Relaxed crystal structures

Mn2TiO4 (Fddd), relaxed in r2SCAN+U:
{"group": "Fddd", "origin": 2, "cell": {"a": 6.177, "b": 11.288, "c": 9.935}, "sites": [["Ti", "8a", 0.125, 0.125, 0.125], ["Mn", "16g", 0.125, 0.125, 0.4351], ["O", "32h", -0.0332, 0.0404, 0.246]]}
